Relaxed crystal structures

Au2TiSi (I4/mmm), relaxed in r2SCAN:
{"group": "I4/mmm", "cell": {"a": 4.11, "c": 15.092}, "sites": [["Au", "4d", 0, 0.5, 0.25], ["Au", "4e", 0, 0, 0.1183], ["Ti", "4e", 0, 0, 0.3921], ["Si", "4c", 0, 0.5, 0]]}

Au2TiSi (Cmcm), relaxed in r2SCAN:
{"group": "Cmcm", "cell": {"a": 3.457, "b": 20.436, "c": 3.691}, "sites": [["Si", "4c", 0, 0.0333, 0.25], ["Ti", "4c", 0, 0.4351, 0.25], ["Au", "4c", 0, 0.1495, 0.25], ["Au", "4c", 0, 0.2885, 0.25]]}

Au2TiSi (P4/nmm), relaxed in r2SCAN:
{"group": "P4/nmm", "origin": 2, "cell": {"a": 3.433, "c": 11.352}, "sites": [["Si", "2a", 0.75, 0.25, 0], ["Ti", "2c", 0.25, 0.25, 0.1776], ["Au", "2c", 0.25, 0.25, 0.7025], ["Au", "2c", 0.25, 0.25, 0.4328]]}

Au2TiSi (Pnma), relaxed in r2SCAN:
{"group": "Pnma", "cell": {"a": 7.651, "b": 6.959, "c": 5.016}, "sites": [["Ti", "4c", 0.0473, 0.25, 0.1084], ["Au", "8d", 0.1749, 0.0407, 0.6286], ["Si", "4c", 0.396, 0.25, 0.8624]]}

Au2TiSi (Pmmn), relaxed in r2SCAN:
{"group": "Pmmn", "origin": 2, "cell": {"a": 3.49, "b": 3.592, "c": 103.781}, "sites": [["Si", "2a", 0.25, 0.25, 0.03], ["Si", "2b", 0.25, 0.75, 0.0151], ["Ti", "2a", 0.75, 0.75, 0.0356], ["Ti", "2b", 0.75, 0.25, 0.0095], ["Si", "2b", 0.75, 0.25, 0.0752], ["Si", "2a", 0.75, 0.75, 0.0602], ["Ti", "2b", 0.25, 0.75, 0.0807], ["Ti", "2a", 0.25, 0.25, 0.0547], ["Si", "2a", 0.25, 0.25, 0.1203], ["Si", "2b", 0.25, 0.75, 0.1053], ["Ti", "2a", 0.75, 0.75, 0.1258], ["Ti", "2b", 0.75, 0.25, 0.0998], ["Si", "2b", 0.75, 0.25, 0.1654], ["Si", "2a", 0.75, 0.75, 0.1505], ["Ti", "2b", 0.25, 0.75, 0.1708], ["Ti", "2a", 0.25, 0.25, 0.1449], ["Si", "2a", 0.25, 0.25, 0.2098], ["Si", "2b", 0.25, 0.75, 0.1955], ["Ti", "2a", 0.75, 0.75, 0.2162], ["Ti", "2b", 0.75, 0.25, 0.1903], ["Au", "2a", 0.25, 0.25, 0.2327], ["Au", "2a", 0.75, 0.75, 0.2454], ["Au", "2a", 0.25, 0.25, 0.2598], ["Au", "2a", 0.75, 0.75, 0.2733], ["Au", "2a", 0.25, 0.25, 0.2871], ["Au", "2a", 0.75, 0.75, 0.3009], ["Au", "2a", 0.25, 0.25, 0.3146], ["Au", "2a", 0.75, 0.75, 0.3284], ["Au", "2a", 0.25, 0.25, 0.3421], ["Au", "2a", 0.75, 0.75, 0.3558], ["Au", "2a", 0.25, 0.25, 0.3695], ["Au", "2a", 0.75, 0.75, 0.3833], ["Au", "2a", 0.25, 0.25, 0.397], ["Au", "2a", 0.75, 0.75, 0.4108], ["Au", "2a", 0.25, 0.25, 0.4245], ["Au", "2a", 0.75, 0.75, 0.4382], ["Au", "2a", 0.25, 0.25, 0.4519], ["Au", "2a", 0.75, 0.75, 0.4657], ["Au", "2a", 0.25, 0.25, 0.4794], ["Au", "2a", 0.75, 0.75, 0.4932]]}

Au2TiSi (Pmmm), relaxed in r2SCAN:
{"group": "Pmmm", "cell": {"a": 3.437, "b": 3.683, "c": 20.67}, "sites": [["Au", "1a", 0, 0, 0], ["Si", "2q", 0, 0, 0.1157], ["Ti", "2t", 0.5, 0.5, 0.0849], ["Si", "2r", 0, 0.5, 0.1821], ["Ti", "2s", 0.5, 0, 0.2133], ["Au", "2r", 0, 0.5, 0.2969], ["Au", "2s", 0.5, 0, 0.3595], ["Au", "2r", 0, 0.5, 0.4322], ["Au", "1d", 0.5, 0, 0.5]]}

Au2TiSi (Cmcm), relaxed in r2SCAN:
{"group": "Cmcm", "cell": {"a": 3.475, "b": 189.496, "c": 3.53}, "sites": [["Si", "4c", 0, 0.0042, 0.25], ["Si", "4c", 0, 0.982, 0.25], ["Si", "4c", 0, 0.518, 0.25], ["Si", "4c", 0, 0.4682, 0.25], ["Si", "4c", 0, 0.5401, 0.25], ["Si", "4c", 0, 0.0539, 0.25], ["Si", "4c", 0, 0.446, 0.25], ["Si", "4c", 0, 0.9321, 0.25], ["Si", "4c", 0, 0.0759, 0.25], ["Ti", "4c", 0, 0.4925, 0.25], ["Ti", "4c", 0, 0.0285, 0.25], ["Ti", "4c", 0, 0.9566, 0.25], ["Ti", "4c", 0, 0.5644, 0.25], ["Ti", "4c", 0, 0.4208, 0.25], ["Ti", "4c", 0, 0.328, 0.25], ["Ti", "4c", 0, 0.1943, 0.25], ["Ti", "4c", 0, 0.2834, 0.25], ["Ti", "4c", 0, 0.2389, 0.25], ["Au", "4c", 0, 0.0885, 0.25], ["Au", "4c", 0, 0.4044, 0.25], ["Au", "4c", 0, 0.1036, 0.25], ["Au", "4c", 0, 0.3889, 0.25], ["Au", "4c", 0, 0.1189, 0.25], ["Au", "4c", 0, 0.3735, 0.25], ["Au", "4c", 0, 0.1341, 0.25], ["Au", "4c", 0, 0.3582, 0.25], ["Au", "4c", 0, 0.1494, 0.25], ["Au", "4c", 0, 0.3428, 0.25], ["Au", "4c", 0, 0.1648, 0.25], ["Au", "4c", 0, 0.1794, 0.25], ["Au", "4c", 0, 0.3131, 0.25], ["Au", "4c", 0, 0.2983, 0.25], ["Au", "4c", 0, 0.2092, 0.25], ["Au", "4c", 0, 0.224, 0.25], ["Au", "4c", 0, 0.2685, 0.25], ["Au", "4c", 0, 0.2538, 0.25]]}

Au2TiSi (P21/m), relaxed in r2SCAN:
{"group": "P2_1/m", "cell": {"a": 6.564, "b": 3.635, "c": 49.185, "beta": 93.2}, "sites": [["Ti", "2e", 0.3284, 0.75, 0.013], ["Ti", "2e", 0.8389, 0.75, 0.0376], ["Ti", "2e", 0.2029, 0.25, 0.0638], ["Ti", "2e", 0.7134, 0.25, 0.0884], ["Ti", "2e", 0.37, 0.75, 0.1141], ["Ti", "2e", 0.8797, 0.75, 0.1393], ["Ti", "2e", 0.2424, 0.25, 0.1662], ["Ti", "2e", 0.7426, 0.25, 0.1899], ["Ti", "2e", 0.421, 0.75, 0.2135], ["Si", "2e", 0.0499, 0.25, 0.0147], ["Si", "2e", 0.5586, 0.25, 0.0359], ["Si", "2e", 0.4836, 0.75, 0.0653], ["Si", "2e", 0.992, 0.75, 0.0868], ["Si", "2e", 0.0919, 0.25, 0.1166], ["Si", "2e", 0.5993, 0.25, 0.1372], ["Si", "2e", 0.5227, 0.75, 0.1657], ["Si", "2e", 1.0335, 0.75, 0.1883], ["Si", "2e", 0.139, 0.25, 0.2203], ["Au", "2e", 0.8642, 0.75, 0.2337], ["Au", "2e", 0.5703, 0.25, 0.2506], ["Au", "2e", 0.2553, 0.75, 0.2651], ["Au", "2e", 0.9507, 0.25, 0.2821], ["Au", "2e", 0.6429, 0.75, 0.2969], ["Au", "2e", 0.3401, 0.25, 0.3116], ["Au", "2e", 1.0329, 0.75, 0.3264], ["Au", "2e", 0.7261, 0.25, 0.3421], ["Au", "2e", 0.4179, 0.75, 0.357], ["Au", "2e", 0.1113, 0.25, 0.3717], ["Au", "2e", 0.8039, 0.75, 0.3871], ["Au", "2e", 0.4972, 0.25, 0.4022], ["Au", "2e", 0.1892, 0.75, 0.4169], ["Au", "2e", 0.8829, 0.25, 0.4323], ["Au", "2e", 0.575, 0.75, 0.4474], ["Au", "2e", 0.2682, 0.25, 0.4622], ["Au", "2e", 0.9606, 0.75, 0.4774], ["Au", "2e", 0.6539, 0.25, 0.4926]]}

TiSi2 (Cmcm), no spin, relaxed in r2SCAN:
{"group": "Cmcm", "cell": {"a": 3.526, "b": 13.51, "c": 3.567}, "sites": [["Ti", "4c", 0, 0.1032, 0.25], ["Si", "4c", 0, 0.7503, 0.25], ["Si", "4c", 0, 0.4417, 0.25]]}

Au2TiSi (Cmcm), relaxed in r2SCAN:
{"group": "Cmcm", "cell": {"a": 3.483, "b": 62.09, "c": 3.611}, "sites": [["Au", "4c", 0, 0.1248, 0.25], ["Au", "4c", 0, 0.1701, 0.25], ["Au", "4c", 0, 0.2156, 0.25], ["Au", "4c", 0, 0.2614, 0.25], ["Au", "4c", 0, 0.3073, 0.25], ["Au", "4c", 0, 0.354, 0.25], ["Ti", "4c", 0, 0.4026, 0.25], ["Ti", "4c", 0, 0.554, 0.25], ["Ti", "4c", 0, 0.9784, 0.25], ["Si", "4c", 0, 0.0866, 0.25], ["Si", "4c", 0, 0.5125, 0.25], ["Si", "4c", 0, 0.9372, 0.25]]}
